Relaxed surfaces of KTi20N16O8 (P-3m1)

Miller indices refer to the conventional cell with roughly a = 6.0 Å, c = 16.1 Å. A slab's termination, or an adsorbate's site, needn't be the most stable one. Unless it was free, the lattice is the bulk crystal's, which may come from another functional.

A (0001) slab (2 K, 32 N, 16 O and 40 Ti atoms), relaxed in r2SCAN:
90
Lattice="5.9782 0 0 0 10.3545 0 0 0 31.8349" pbc="T T F"
K 0 0.001 8.056
O 0 1.698 10.024
O 0 6.91 10.046
O 2.989 6.909 10.047
O 1.479 9.505 10.017
O 4.499 9.505 10.017
O 2.989 1.718 10.051
O 1.495 4.308 10.052
O 4.483 4.308 10.052
Ti 0 3.435 11.007
Ti 2.989 3.447 10.987
Ti 1.492 6.041 10.986
Ti 4.486 6.041 10.986
Ti 2.989 8.645 10.996
Ti 1.506 0.868 11.069
Ti 4.472 0.868 11.069
Ti 0 8.617 11.069
N 1.494 2.596 12.239
N 4.484 2.596 12.239
N 0 5.181 12.224
N 2.989 5.176 12.223
N 1.501 7.762 12.233
N 4.478 7.762 12.233
N 2.989 10.342 12.247
N 0 0 12.256
Ti 0 1.724 13.486
Ti 2.989 1.725 13.474
Ti 1.493 4.313 13.47
Ti 4.486 4.313 13.47
Ti 0 6.901 13.476
Ti 2.989 6.907 13.462
Ti 1.497 9.49 13.479
Ti 4.481 9.49 13.479
N 1.495 0.862 14.711
N 4.483 0.862 14.711
N 0 3.452 14.702
N 2.989 3.454 14.703
N 1.496 6.041 14.697
N 4.482 6.041 14.697
N 0 8.628 14.705
N 2.989 8.628 14.707
Ti 2.989 0.001 15.927
Ti 1.495 2.589 15.917
Ti 4.484 2.589 15.917
Ti 0 5.177 15.907
Ti 2.989 5.184 15.909
Ti 1.495 7.766 15.917
Ti 4.484 7.766 15.917
Ti 0 10.348 15.926
N 0 1.724 17.132
N 2.989 1.725 17.133
N 1.494 4.315 17.124
N 4.484 4.315 17.124
N 0 6.904 17.128
N 2.989 6.904 17.13
N 1.493 9.491 17.138
N 4.485 9.491 17.138
Ti 2.989 3.453 18.349
Ti 1.496 0.864 18.365
Ti 4.482 0.864 18.365
Ti 0 3.452 18.361
Ti 1.492 6.042 18.356
Ti 4.486 6.042 18.356
Ti 0 8.625 18.373
Ti 2.989 8.631 18.359
N 0 0.001 19.612
N 1.495 2.581 19.596
N 4.483 2.581 19.596
N 0 5.19 19.588
N 2.989 5.177 19.579
N 1.488 7.77 19.602
N 4.49 7.77 19.602
N 2.989 10.351 19.611
Ti 0 1.731 20.847
Ti 2.989 1.742 20.827
Ti 1.483 4.309 20.765
Ti 4.495 4.309 20.765
Ti 0 6.887 20.839
Ti 2.989 6.915 20.766
Ti 1.497 9.491 20.848
Ti 4.482 9.491 20.848
O 1.494 0.869 21.783
O 4.484 0.869 21.783
O 0 3.459 21.783
O 2.989 3.479 21.81
O 1.51 6.027 21.818
O 4.468 6.027 21.818
O 0 8.623 21.788
O 2.989 8.622 21.789
K 2.989 5.176 23.779

A (01-12) slab (3 K, 48 N, 24 O and 60 Ti atoms), relaxed in r2SCAN with the first 45 atoms held:
135
Lattice="5.9782 0 0 0 19.2896 0 0 0 27.4677" pbc="T T F"
O 2.989 13.424 12.148
O 0 13.41 12.179
Ti 1.503 14.706 12.349
Ti 4.475 14.706 12.349
N 0 16.19 12.433
N 2.989 16.187 12.443
Ti 1.498 17.694 12.501
Ti 4.48 17.694 12.501
Ti 1.495 1.39 12.645
Ti 4.484 1.39 12.645
N 0 19.193 12.568
N 2.989 19.194 12.568
N 0 2.874 12.723
N 2.989 2.876 12.723
Ti 1.491 4.374 12.79
Ti 4.487 4.374 12.79
N 0 5.881 12.848
N 2.989 5.878 12.858
Ti 1.486 7.363 12.942
Ti 4.492 7.363 12.942
O 0 8.645 13.143
O 2.989 8.659 13.112
O 1.478 14.784 14.34
O 4.5 14.784 14.34
Ti 0 16.103 14.545
Ti 2.989 16.06 14.562
N 1.501 17.571 14.619
N 4.478 17.571 14.619
Ti 0 19.085 14.682
Ti 2.989 19.081 14.68
N 1.495 1.293 14.753
N 4.483 1.293 14.753
Ti 0 2.779 14.83
Ti 2.989 2.779 14.83
K 0 12.424 14.83
N 1.495 4.265 14.906
N 4.483 4.265 14.906
Ti 0 5.763 14.977
Ti 2.989 5.767 14.979
N 1.501 7.277 15.04
N 4.478 7.277 15.04
Ti 0 8.745 15.114
Ti 2.989 8.788 15.097
O 1.478 10.064 15.32
O 4.5 10.064 15.32
O 0 11.146 7.367
O 2.989 11.004 7.596
Ti 1.502 12.061 7.95
Ti 4.476 12.061 7.95
N 2.989 13.601 7.98
N 0 13.637 8.053
N 0 16.494 8.146
N 2.989 16.497 8.141
Ti 1.491 15.051 8.244
Ti 4.487 15.051 8.244
N 0 0.123 8.297
N 2.989 0.123 8.3
Ti 1.496 17.951 8.408
Ti 4.482 17.951 8.408
N 0 3.058 8.451
N 2.989 3.058 8.453
Ti 1.495 1.555 8.555
Ti 4.483 1.555 8.555
Ti 1.494 4.498 8.724
Ti 4.484 4.498 8.724
O 0 5.779 8.717
O 2.989 5.779 8.721
O 1.499 12.024 9.813
O 4.479 12.024 9.813
Ti 0 13.378 10.174
Ti 2.989 13.42 10.155
N 1.488 14.835 10.239
N 4.49 14.835 10.239
Ti 0 16.299 10.333
Ti 2.989 16.303 10.334
K 2.989 9.645 10.392
N 1.493 17.822 10.386
N 4.485 17.822 10.386
Ti 0 0.026 10.491
Ti 2.989 0.024 10.495
N 1.494 1.489 10.542
N 4.485 1.489 10.542
Ti 0 2.975 10.645
Ti 2.989 2.966 10.645
N 1.489 4.477 10.682
N 4.489 4.477 10.682
Ti 0 6.016 10.734
Ti 2.989 5.967 10.744
O 1.512 7.288 10.933
O 4.466 7.288 10.933
O 0 16.189 16.54
O 2.989 16.176 16.566
Ti 1.483 17.482 16.718
Ti 4.495 17.482 16.718
Ti 1.489 1.197 16.832
Ti 4.489 1.197 16.832
N 0 18.985 16.79
N 2.989 18.986 16.79
N 0 2.683 16.934
N 2.989 2.679 16.935
Ti 1.495 4.147 16.983
Ti 4.483 4.147 16.983
N 0 5.642 17.095
N 2.989 5.638 17.091
Ti 1.503 7.166 17.147
Ti 4.475 7.166 17.147
N 0 8.621 17.237
N 2.989 8.622 17.22
Ti 1.508 10.044 17.32
Ti 4.471 10.044 17.32
O 0 11.435 17.592
O 2.989 11.421 17.633
Ti 0 18.948 18.749
Ti 2.989 18.972 18.745
O 1.511 17.637 18.776
O 4.467 17.637 18.776
Ti 0 2.61 18.923
Ti 2.989 2.615 18.922
K 2.989 14.879 18.937
N 1.493 1.1 19.026
N 4.485 1.1 19.026
Ti 0 5.518 19.071
Ti 2.989 5.516 19.071
N 1.494 4.049 19.179
N 4.484 4.049 19.179
Ti 0 8.433 19.238
Ti 2.989 8.415 19.232
N 1.494 6.976 19.338
N 4.485 6.976 19.338
Ti 0 11.477 19.445
N 1.487 9.887 19.461
N 4.491 9.887 19.461
Ti 2.989 11.389 19.478
O 1.51 12.488 19.898
O 4.468 12.488 19.898

A (01-11) slab (3 K, 48 N, 24 O and 60 Ti atoms), relaxed in r2SCAN with the first 78 atoms held:
135
Lattice="5.9782 0 0 -2.9891 17.0785 0 0 0 32.5675" pbc="T T F"
N 1.495 0.152 12.129
N 4.483 0.152 12.129
O 2.989 7.693 12.427
O 0 7.672 12.453
Ti 0 1.569 12.583
Ti 2.989 1.569 12.583
O 0 12.524 12.74
O 2.989 12.546 12.714
N 1.495 2.986 13.038
N 4.483 2.986 13.038
Ti -1.503 13.734 13.236
Ti 1.503 13.734 13.236
Ti 0 4.416 13.489
Ti 2.989 4.42 13.492
N 0 15.147 13.697
N 2.989 15.142 13.706
N 1.501 5.863 13.938
N 4.478 5.863 13.938
Ti -1.498 16.584 14.147
Ti 1.498 16.584 14.147
Ti 0 7.264 14.384
Ti 2.989 7.31 14.379
N 0 0.939 14.595
N 2.989 0.937 14.595
O -1.478 8.486 14.92
O 1.478 8.486 14.92
Ti 1.495 2.354 15.05
Ti 4.484 2.354 15.05
K 0 10.893 15.05
O -1.478 13.301 15.18
O 1.478 13.301 15.18
N 0 3.771 15.505
N 2.989 3.77 15.505
Ti 0 14.523 15.717
Ti 2.989 14.477 15.721
Ti 1.498 5.203 15.953
Ti 4.48 5.203 15.953
N -1.501 15.924 16.163
N 1.501 15.924 16.163
N 0 6.639 16.403
N 2.989 6.645 16.394
Ti 0 0.289 16.609
Ti 2.989 0.292 16.612
Ti 1.503 8.053 16.864
Ti 4.475 8.053 16.864
N 1.494 1.722 17.063
N 4.484 1.722 17.063
O 2.989 9.241 17.387
O 0 9.263 17.361
Ti 0 3.139 17.517
Ti 2.989 3.139 17.517
O 0 14.115 17.647
O 2.989 14.094 17.674
N 1.494 4.556 17.971
N 4.484 4.556 17.971
Ti -1.486 15.303 18.17
Ti 1.486 15.303 18.17
Ti 0 5.989 18.425
Ti 2.989 5.986 18.422
N 0 16.711 18.64
N 2.989 16.717 18.631
N 1.489 7.433 18.871
N 4.49 7.433 18.871
Ti 1.498 1.075 19.081
Ti 4.48 1.075 19.081
Ti 2.989 8.833 19.317
Ti 0 8.88 19.313
N 0 2.506 19.529
N 2.989 2.508 19.529
O -1.511 10.056 19.854
O 1.511 10.056 19.854
Ti 1.495 3.924 19.984
Ti 4.484 3.924 19.984
K 2.989 12.463 19.984
O -1.511 14.87 20.114
O 1.511 14.87 20.114
N 0 5.339 20.439
N 2.989 5.341 20.439
O 2.989 11.432 7.622
O 0 11.511 7.56
Ti -1.502 12.281 8.316
Ti 1.502 12.281 8.316
N 2.989 13.793 8.731
N 0 13.795 8.791
Ti -1.491 15.126 9.34
Ti 1.491 15.126 9.34
N 0 16.551 9.617
N 2.989 16.553 9.615
O -1.507 11.811 10.125
O 1.507 11.811 10.125
Ti 1.493 0.812 10.243
Ti 4.485 0.812 10.243
N 0 2.253 10.514
N 2.989 2.253 10.514
Ti 2.989 13.137 10.739
Ti 0 13.039 10.777
Ti 1.495 3.578 11.134
Ti 4.483 3.578 11.134
N -1.48 14.42 11.23
N 1.48 14.42 11.23
N 0 5.076 11.412
N 2.989 5.076 11.415
K 2.989 10.095 11.707
Ti 0 15.794 11.682
Ti 2.989 15.802 11.69
Ti 1.486 6.364 12.057
Ti 4.493 6.364 12.057
Ti 0 16.163 20.509
Ti 2.989 16.198 20.509
Ti 1.483 6.781 20.872
Ti 4.495 6.781 20.872
N 1.496 0.407 21.147
N 4.482 0.407 21.147
N 0 8.177 21.329
Ti 0 1.914 21.434
Ti 2.989 1.904 21.432
N 2.989 8.17 21.35
Ti -1.474 9.536 21.794
Ti 1.474 9.536 21.794
N 1.495 3.239 22.051
N 4.483 3.239 22.051
Ti 0 4.688 22.323
Ti 2.989 4.685 22.32
O 2.989 10.777 22.442
O 0 10.759 22.479
N 1.496 6.032 22.943
N 4.482 6.032 22.943
Ti 0 7.457 23.215
Ti 2.989 7.455 23.22
N -1.501 8.781 23.788
N 1.501 8.781 23.788
Ti 2.989 10.296 24.245
Ti 0 10.295 24.275
O -1.498 11.075 25.01
O 1.498 11.075 25.01
